Relaxed structures: I4/mmm La2BiO2(101) on P-4m2 Ga2AsP(001) [zincblende (100)]

3 cells of La2BiO2(101) on 6 of Ga2AsP(001), with [1-1-1] along [010]; the film is strained by +4.2% and −1.5% in the plane and −1.4% along its normal. The learned potential PET-MAD placed the film on the substrate, for up to three pairs of terminations. DFT then relaxed up to 6 Å on each side of the interface, with the rest of the substrate held and the rest of the film rigid, and the same atoms of each slab alone.

The interface (24 As, 9 Bi, 48 Ga, 18 La, 18 O and 24 P atoms), relaxed in r2SCAN+rVV10:
141
Lattice="0 7.8245 0 -11.7367 -3.9122 0 0 0 46.08" pbc="T T F"
Ga -5.868 0.003 7.134
Ga -9.781 3.915 7.134
Ga -1.956 3.915 7.134
As -11.417 0.006 7.247
As -3.592 0.006 7.247
As -7.504 3.918 7.247
As -8.146 0.004 7.253
As -0.322 0.004 7.253
As -4.234 3.916 7.253
Ga -7.823 -1.952 8.779
Ga -11.736 1.96 8.779
Ga -7.826 1.961 8.776
Ga -3.911 1.96 8.779
Ga -0.001 1.961 8.776
Ga -3.913 5.873 8.776
P -9.781 -1.963 10.153
P -5.866 -1.949 10.152
P -5.869 1.95 10.153
P -9.778 1.963 10.152
P -1.954 1.963 10.152
P -1.957 5.862 10.153
Ga -9.781 0 11.483
Ga -5.868 0 11.483
Ga -1.956 0 11.483
Ga -9.781 3.912 11.483
Ga -5.868 3.912 11.483
Ga -1.956 3.912 11.483
As -7.824 0 12.922
As -3.912 0 12.922
As 0 0 12.922
As -7.824 3.912 12.922
As -3.912 3.912 12.922
As 0 3.912 12.922
Ga -7.824 -1.956 14.361
Ga -7.824 1.956 14.361
Ga -3.912 1.956 14.361
Ga 0 1.956 14.361
Ga -3.912 5.868 14.361
Ga 0 5.868 14.361
P -9.781 -1.956 15.703
P -5.868 -1.956 15.703
P -9.781 1.956 15.703
P -5.868 1.956 15.703
P -1.956 1.956 15.703
P -1.956 5.868 15.703
Ga -9.781 0 17.045
Ga -5.868 0 17.045
Ga -1.956 0 17.045
Ga -9.781 3.912 17.045
Ga -5.868 3.912 17.045
Ga -1.956 3.912 17.045
As -7.824 0 18.484
As -3.912 0 18.484
As 0 0 18.484
As -7.824 3.912 18.484
As -3.912 3.912 18.484
As 0 3.912 18.484
Ga -7.824 -1.956 19.923
Ga -7.824 1.956 19.923
Ga -3.912 1.956 19.923
Ga 0 1.956 19.923
Ga -3.912 5.868 19.923
Ga 0 5.868 19.923
P -9.781 -1.956 21.264
P -5.868 -1.956 21.264
P -9.781 1.956 21.264
P -5.868 1.956 21.264
P -1.956 1.956 21.264
P -1.956 5.868 21.264
Ga -9.765 -0.005 22.588
Ga -5.853 -0.01 22.596
Ga -1.946 -0.004 22.624
Ga -9.734 3.916 22.619
Ga -5.895 3.925 22.6
Ga -1.962 3.913 22.604
As -11.724 -0.064 24
As -7.803 -0.058 23.991
As -3.933 3.989 24.02
As -3.897 -0.009 24.106
As -11.728 3.898 24.111
As -7.807 3.993 24.066
Ga -7.812 1.923 25.324
Ga -11.69 1.813 25.5
Ga -3.898 2.074 25.462
Ga -11.572 -1.89 25.6
Ga -7.868 -1.867 25.617
Ga -3.995 5.816 25.641
Ga -1.849 0.025 26.197
P -5.878 1.807 26.706
P -9.69 1.94 26.68
P -1.919 2.163 26.87
P -9.705 -2.074 27.042
P -1.945 5.744 26.993
P -5.91 -1.75 27.091
Ga -6.417 3.886 27.458
Ga -10.166 0.07 28.021
O -7.412 3.51 29.005
O -11.666 -3.269 29.337
La -9.917 3.168 29.327
O -3.83 1.938 29.404
La -2.13 0.361 29.536
La -5.97 1.541 29.694
La -11.021 -1.445 30.683
La -3.168 3.736 30.714
La -7.006 5.148 30.734
O -9.276 -3.036 30.97
O -1.585 2.076 31.061
O -5.488 3.379 31.071
Bi -8.596 0.845 31.937
Bi -4.363 -0.697 32.013
Bi -0.222 5.789 31.991
O -11.181 -2.021 32.997
O -3.358 3.219 32.978
O -7.24 4.561 32.971
La -9.56 4.135 33.297
La -1.74 1.499 33.362
La -5.666 2.815 33.375
La -6.715 -1.596 34.594
La -10.627 -0.292 34.594
La -2.803 4.925 34.594
O -9.011 -2.024 34.871
O -1.186 3.192 34.871
O -5.098 4.496 34.871
Bi -4.093 0.532 36.099
Bi -8.005 1.836 36.099
Bi -0.181 7.052 36.099
O -6.892 -2.149 36.842
O -10.804 -0.845 36.842
O -2.98 4.371 36.842
La -9.202 -2.603 37.218
La -1.378 2.613 37.218
La -5.29 3.917 37.218
La -6.472 -0.742 38.647
La -10.384 0.562 38.647
La -2.559 5.779 38.647
O -8.735 -1.04 38.83
O -0.911 4.176 38.83
O -4.823 5.48 38.83
Bi -3.839 1.301 39.001
Bi -7.752 2.605 39.001
Bi -11.664 3.909 39.001

The strained slab of I4/mmm La2BiO2(101) alone (9 Bi, 18 La and 18 O atoms), relaxed in r2SCAN+rVV10:
45
Lattice="0 7.8245 0 -11.7367 -3.9122 0 0 0 23.04" pbc="T T F"
O -11.482 -3.169 6.636
O -3.661 2.042 6.637
O -7.573 3.35 6.636
La -2.023 0.442 7.039
La -5.935 1.748 7.038
La -9.847 3.054 7.038
La -10.947 -1.478 8.254
La -3.121 3.738 8.254
La -7.032 5.043 8.254
O -1.512 2.026 8.53
O -5.425 3.331 8.53
O -9.337 4.634 8.531
Bi -4.372 -0.712 9.203
Bi -8.274 0.588 9.201
Bi -0.473 5.813 9.195
O -11.147 -2.053 10.455
O -3.323 3.161 10.455
O -7.236 4.465 10.456
La -1.72 1.447 10.915
La -5.63 2.751 10.915
La -9.541 4.056 10.914
La -6.665 -1.572 12.017
La -10.577 -0.268 12.017
La -2.753 4.949 12.017
O -8.96 -2 12.294
O -1.136 3.216 12.294
O -5.048 4.521 12.294
Bi -4.043 0.556 13.522
Bi -7.955 1.86 13.522
Bi -0.13 7.076 13.522
O -6.842 -2.125 14.265
O -10.754 -0.821 14.265
O -2.93 4.395 14.265
La -9.152 -2.579 14.641
La -1.328 2.637 14.641
La -5.24 3.941 14.641
La -6.421 -0.718 16.07
La -10.334 0.586 16.07
La -2.509 5.803 16.07
O -8.685 -1.016 16.253
O -0.86 4.2 16.253
O -4.773 5.504 16.253
Bi -3.789 1.325 16.424
Bi -7.701 2.629 16.424
Bi -11.614 3.933 16.424

The interface (24 As, 9 Bi, 48 Ga, 18 La, 18 O and 24 P atoms), relaxed in r2SCAN+rVV10:
141
Lattice="0 7.8245 0 -11.7367 -3.9122 0 0 0 46.08" pbc="T T F"
Ga -7.827 -1.956 7.109
Ga -3.915 1.956 7.109
Ga -0.003 5.868 7.109
P -10.009 -1.953 7.226
P -9.558 1.958 7.223
P -6.097 1.96 7.226
P -1.734 1.958 7.223
P -5.646 5.87 7.223
P -2.185 5.872 7.226
Ga -9.785 0.001 8.655
Ga -5.87 0.002 8.652
Ga -1.961 0.001 8.655
Ga -9.782 3.914 8.652
Ga -5.873 3.914 8.655
Ga -1.958 3.914 8.652
As -7.828 0.003 10.115
As -3.914 -0.002 10.116
As -0.003 0.003 10.115
As -7.827 3.91 10.116
As -3.916 3.915 10.115
As -0.002 3.91 10.116
Ga -7.824 -1.956 11.539
Ga -7.824 1.956 11.539
Ga -3.912 1.956 11.539
Ga 0 1.956 11.539
Ga -3.912 5.868 11.539
Ga 0 5.868 11.539
P -9.781 -1.956 12.881
P -5.868 -1.956 12.881
P -9.781 1.956 12.881
P -5.868 1.956 12.881
P -1.956 1.956 12.881
P -1.956 5.868 12.881
Ga -9.781 0 14.222
Ga -5.868 0 14.222
Ga -1.956 0 14.222
Ga -9.781 3.912 14.222
Ga -5.868 3.912 14.222
Ga -1.956 3.912 14.222
As -7.824 0 15.661
As -3.912 0 15.661
As 0 0 15.661
As -7.824 3.912 15.661
As -3.912 3.912 15.661
As 0 3.912 15.661
Ga -7.824 -1.956 17.1
Ga -7.824 1.956 17.1
Ga -3.912 1.956 17.1
Ga 0 1.956 17.1
Ga -3.912 5.868 17.1
Ga 0 5.868 17.1
P -9.781 -1.956 18.442
P -5.868 -1.956 18.442
P -9.781 1.956 18.442
P -5.868 1.956 18.442
P -1.956 1.956 18.442
P -1.956 5.868 18.442
Ga -9.781 0 19.784
Ga -5.868 0 19.784
Ga -1.956 0 19.784
Ga -9.781 3.912 19.784
Ga -5.868 3.912 19.784
Ga -1.956 3.912 19.784
As -7.824 0 21.223
As -3.912 0 21.223
As 0 0 21.223
As -7.824 3.912 21.223
As -3.912 3.912 21.223
As 0 3.912 21.223
Ga -0.015 1.97 22.648
Ga -3.884 5.862 22.629
Ga -7.84 -1.955 22.659
Ga -11.704 1.945 22.66
Ga -7.82 1.951 22.668
Ga -3.874 1.961 22.685
P -5.845 5.811 23.932
P -1.934 5.814 23.939
P -9.804 -1.893 23.991
P -1.924 2.019 24.015
P -9.746 1.947 24.065
P -5.892 1.94 24.072
Ga -1.929 -0.04 25.179
Ga -5.814 -0.153 25.34
Ga -9.755 4.01 25.331
Ga -5.71 3.997 25.436
Ga -9.848 -0.042 25.497
Ga -1.994 3.99 25.455
Ga -7.622 1.987 26.226
As -3.818 0.067 26.627
As -0.004 7.566 26.67
As -7.778 4.248 26.854
As -7.79 -0.252 26.962
As -3.846 3.732 26.983
As -0.039 4.201 27.054
Ga -0.587 1.914 27.451
Ga -4.29 5.943 28.02
O -1.537 1.53 29.039
La -4.043 1.18 29.38
O -5.785 2.582 29.371
O -9.685 3.881 29.432
La -7.989 2.306 29.566
La -0.094 7.404 29.725
La -9.026 -2.143 30.742
La -5.139 4.415 30.705
La -1.128 3.175 30.758
O -3.4 2.816 30.997
O -11.343 -2.5 31.101
O -7.441 4.021 31.084
Bi -6.094 -0.09 32.027
Bi -10.219 1.247 32.04
Bi -2.7 6.695 31.982
O -9.216 -2.664 33.006
O -1.362 2.591 32.998
O -5.301 3.837 33.021
La -3.682 2.165 33.324
La -11.524 -3.068 33.402
La -7.596 3.442 33.385
La -8.661 -0.959 34.622
La -0.836 4.258 34.622
La -4.749 5.562 34.622
O -10.956 -1.387 34.898
O -3.132 3.83 34.898
O -7.044 5.134 34.898
Bi -2.126 -0.135 36.126
Bi -6.038 1.169 36.126
Bi -9.951 2.473 36.126
O -8.838 -1.512 36.869
O -1.013 3.704 36.869
O -4.926 5.008 36.869
La -11.148 -1.966 37.245
La -3.324 3.25 37.245
La -7.236 4.554 37.245
La -4.505 -1.409 38.674
La -8.417 -0.105 38.674
La -0.593 5.112 38.674
O -6.769 -1.707 38.857
O -10.681 -0.403 38.857
O -2.857 4.814 38.857
Bi -1.873 0.634 39.028
Bi -5.785 1.938 39.028
Bi -9.697 3.243 39.028

The interface (24 As, 9 Bi, 48 Ga, 18 La, 18 O and 24 P atoms), relaxed in r2SCAN+rVV10:
141
Lattice="0 7.8245 0 -11.7367 -3.9122 0 0 0 46.08" pbc="T T F"
Ga -5.868 0.003 6.899
Ga -9.781 3.915 6.899
Ga -1.956 3.915 6.899
As -11.417 0.006 7.013
As -8.146 0.004 7.018
As -3.592 0.006 7.013
As -0.322 0.004 7.018
As -7.504 3.918 7.013
As -4.234 3.916 7.018
Ga -7.823 -1.952 8.544
Ga -11.736 1.96 8.544
Ga -7.826 1.961 8.541
Ga -3.911 1.96 8.544
Ga -0.001 1.961 8.541
Ga -3.913 5.873 8.541
P -9.781 -1.963 9.918
P -5.866 -1.949 9.918
P -5.869 1.95 9.918
P -9.778 1.963 9.918
P -1.954 1.963 9.918
P -1.957 5.862 9.918
Ga -9.781 0 11.249
Ga -5.868 0 11.249
Ga -1.956 0 11.249
Ga -9.781 3.912 11.249
Ga -5.868 3.912 11.249
Ga -1.956 3.912 11.249
As -7.824 0 12.688
As -3.912 0 12.688
As 0 0 12.688
As -7.824 3.912 12.688
As -3.912 3.912 12.688
As 0 3.912 12.688
Ga -7.824 -1.956 14.127
Ga -7.824 1.956 14.127
Ga -3.912 1.956 14.127
Ga 0 1.956 14.127
Ga -3.912 5.868 14.127
Ga 0 5.868 14.127
P -9.781 -1.956 15.468
P -5.868 -1.956 15.468
P -9.781 1.956 15.468
P -5.868 1.956 15.468
P -1.956 1.956 15.468
P -1.956 5.868 15.468
Ga -9.781 0 16.81
Ga -5.868 0 16.81
Ga -1.956 0 16.81
Ga -9.781 3.912 16.81
Ga -5.868 3.912 16.81
Ga -1.956 3.912 16.81
As -7.824 0 18.249
As -3.912 0 18.249
As 0 0 18.249
As -7.824 3.912 18.249
As -3.912 3.912 18.249
As 0 3.912 18.249
Ga -7.824 -1.956 19.688
Ga -7.824 1.956 19.688
Ga -3.912 1.956 19.688
Ga 0 1.956 19.688
Ga -3.912 5.868 19.688
Ga 0 5.868 19.688
P -9.781 -1.956 21.029
P -5.868 -1.956 21.029
P -9.781 1.956 21.029
P -5.868 1.956 21.029
P -1.956 1.956 21.029
P -1.956 5.868 21.029
Ga -9.795 0.01 22.376
Ga -5.843 0.01 22.385
Ga -1.987 0.002 22.371
Ga -9.743 3.901 22.376
Ga -5.864 3.907 22.358
Ga -1.943 3.909 22.386
As -7.825 0.018 23.772
As -7.786 3.816 23.81
As -3.911 4.027 23.798
As -0.005 7.686 23.763
As -11.734 -0.011 23.86
As -3.899 0.125 23.869
Ga -7.773 -1.975 25.117
Ga -0.09 1.809 25.137
Ga -4.082 2.156 25.3
Ga -3.913 5.96 25.282
Ga -7.824 1.877 25.351
Ga -0.031 5.854 25.391
P -9.722 -2.525 26.393
P -5.893 -1.662 26.52
P -1.945 2.222 26.565
P -9.774 1.847 26.747
P -5.918 1.98 26.796
P -1.998 5.829 26.761
Ga -10.157 -0.409 27.022
Ga -2.385 0.178 27.413
Ga -6.293 4.179 27.625
Bi -0.587 2.895 28.95
Bi -8.524 -2.35 28.992
O -3.215 0.128 29.127
La -5.725 -0.112 29.226
Bi -4.236 4.203 29.457
O -7.389 1.328 29.609
O -11.263 2.654 29.708
La -9.633 1.077 29.8
La -1.682 6.058 29.866
La -2.891 1.595 31.094
La -6.827 2.894 31.136
La -10.764 -3.544 31.176
O -5.149 1.148 31.41
O -1.348 -0.134 31.562
O -9.142 2.523 31.584
Bi -7.703 -1.598 32.293
Bi -4.384 5.199 32.337
Bi -0.179 3.743 32.42
O -3.081 1.093 33.47
O -6.99 2.348 33.483
O -10.931 3.678 33.521
La -5.394 0.645 33.685
La -9.331 1.921 33.785
La -1.501 7.14 33.794
La -10.344 -2.402 34.912
La -2.519 2.814 34.912
La -6.432 4.118 34.912
O -0.916 1.085 35.348
O -4.828 2.389 35.348
O -8.741 3.693 35.348
Bi -7.669 -0.182 36.711
Bi -11.581 1.122 36.711
Bi -3.756 6.339 36.711
O -10.537 -2.955 37.284
O -2.713 2.262 37.284
O -6.625 3.566 37.284
La -1.111 0.538 37.564
La -5.023 1.842 37.564
La -8.935 3.147 37.564
La -10.042 -1.4 38.792
La -2.218 3.817 38.792
La -6.13 5.121 38.792
O -0.576 2.214 39.204
O -4.488 3.518 39.204
O -8.4 4.822 39.204

The strained slab of I4/mmm La2BiO2(101) alone (9 Bi, 18 La and 18 O atoms), relaxed in r2SCAN+rVV10:
45
Lattice="0 7.8245 0 -11.7367 -3.9122 0 0 0 23.04" pbc="T T F"
Bi -8.315 -2.127 6.698
Bi -0.386 3.032 6.678
Bi -4.149 4.254 6.698
O -3.327 0.101 6.821
O -7.192 1.441 6.811
O -11.121 2.74 6.806
La -5.587 -0.216 7.029
La -9.464 1.149 6.991
La -1.649 6.357 6.984
La -10.67 -3.542 8.447
La -2.851 1.652 8.449
La -6.731 3.009 8.41
O -1.244 -0.115 8.832
O -5.166 1.182 8.832
O -9.049 2.521 8.819
Bi -0.12 3.801 9.586
Bi -3.964 5.068 9.648
Bi -8.005 -1.375 9.658
O -3.035 1.068 10.8
O -6.931 2.406 10.77
O -10.855 3.681 10.795
La -5.359 0.635 11.048
La -9.249 1.941 11.032
La -1.44 7.145 11.053
La -10.284 -2.382 12.173
La -2.46 2.834 12.173
La -6.372 4.138 12.173
O -0.857 1.105 12.609
O -4.769 2.409 12.609
O -8.681 3.713 12.609
Bi -7.609 -0.162 13.972
Bi -11.521 1.142 13.972
Bi -3.697 6.358 13.972
O -10.478 -2.935 14.545
O -2.653 2.281 14.545
O -6.565 3.585 14.545
La -1.051 0.558 14.825
La -4.963 1.862 14.825
La -8.876 3.166 14.825
La -9.983 -1.38 16.053
La -2.158 3.836 16.053
La -6.07 5.14 16.053
O -0.516 2.233 16.465
O -4.428 3.537 16.465
O -8.34 4.841 16.465
